Relaxed structures: Al0.125Ga0.875As/In0.5Al0.5P on GaAs(001)

Each layer is strained to the substrate's lattice, and an alloy is one quasirandom cell.

A superlattice of the two layers (Al16As24Ga20In12P24), relaxed in r2SCAN:
96
Lattice="7.9917 0 0 0 7.9917 0 0 0 34.0027" pbc="T T T"
Ga 4.012 4.013 0.73
Ga 7.977 4.01 0.702
Ga 4.01 7.976 0.708
Al 7.974 7.972 0.683
As 6.001 -0.001 2.129
As 1.993 4.014 2.112
As 6.001 3.995 2.147
As 1.99 7.972 2.095
Ga 1.997 1.994 3.508
Al 5.995 1.992 3.543
Ga 1.997 5.997 3.539
Ga 5.995 5.996 3.544
As 0.007 1.996 4.942
As 3.989 1.998 4.939
As 0.002 5.996 4.955
As 3.994 5.994 4.952
Ga 0.004 0.002 6.363
Ga 3.991 0.003 6.362
Ga 0.005 3.994 6.362
Ga 3.992 3.994 6.361
As 1.996 -0.001 7.776
As 5.995 0.002 7.771
As 1.999 3.997 7.777
As 5.993 3.995 7.772
Ga 1.996 1.997 9.187
Ga 5.996 1.998 9.186
Ga 1.996 5.994 9.188
Ga 5.996 5.995 9.188
As 0.001 1.995 10.605
As 3.995 1.99 10.592
As 0.003 5.997 10.609
As 3.993 6.002 10.596
Al 0.002 0.002 12.025
Ga 3.994 0.002 12.024
Ga 0.003 3.994 12.018
Ga 3.994 3.994 11.987
As 1.998 0.011 13.447
As 5.995 0.005 13.434
As 2.017 3.987 13.419
As 5.976 3.99 13.406
Al 5.975 2.009 14.838
Ga 2.02 5.984 14.832
Ga 5.975 5.982 14.823
Ga 2.02 2.011 14.874
As 7.972 2.087 16.229
As 7.991 5.907 16.194
As 4.021 1.995 16.311
As 4 5.998 16.273
Al 4.01 4.013 17.703
Al 7.975 4.014 17.711
Al 4.012 7.975 17.724
In 7.969 7.976 17.747
P 2 4.001 18.971
P 2.113 0.003 19.1
P 5.988 4.092 19.051
P 5.87 7.899 19.181
Al 5.958 5.958 20.537
In 2.041 2.041 20.573
In 5.956 2.037 20.566
In 2.037 5.957 20.575
P 7.875 5.99 21.911
P 0 1.997 22.038
P 4.12 5.876 22.031
P 4.001 2.106 22.16
Al 4.031 4.03 23.51
In 7.951 4.032 23.512
In 7.95 7.95 23.509
In 4.033 7.951 23.508
P 2.106 4.112 24.875
P 5.878 3.998 24.993
P 1.997 7.884 24.994
P 5.99 0 25.11
In 2.038 2.037 26.35
Al 2.033 5.959 26.34
Al 5.96 5.961 26.347
Al 5.959 2.033 26.355
P 7.991 5.87 27.591
P 7.883 2.114 27.709
P 3.999 5.989 27.718
P 4.112 2 27.835
In 7.952 7.951 29.048
Al 4.028 4.029 29.094
Al 7.956 4.031 29.079
Al 4.031 7.956 29.092
P 1.993 4.001 30.328
P 2.087 7.99 30.409
P 5.995 4.117 30.458
P 5.9 7.873 30.54
In 2.013 2.022 31.902
In 5.98 2.02 31.905
In 2.013 5.973 31.912
Al 5.978 5.974 31.946
P 7.902 5.988 33.349
P 0.001 2 33.429
P 4.085 5.977 33.382
P 3.996 2.013 33.458
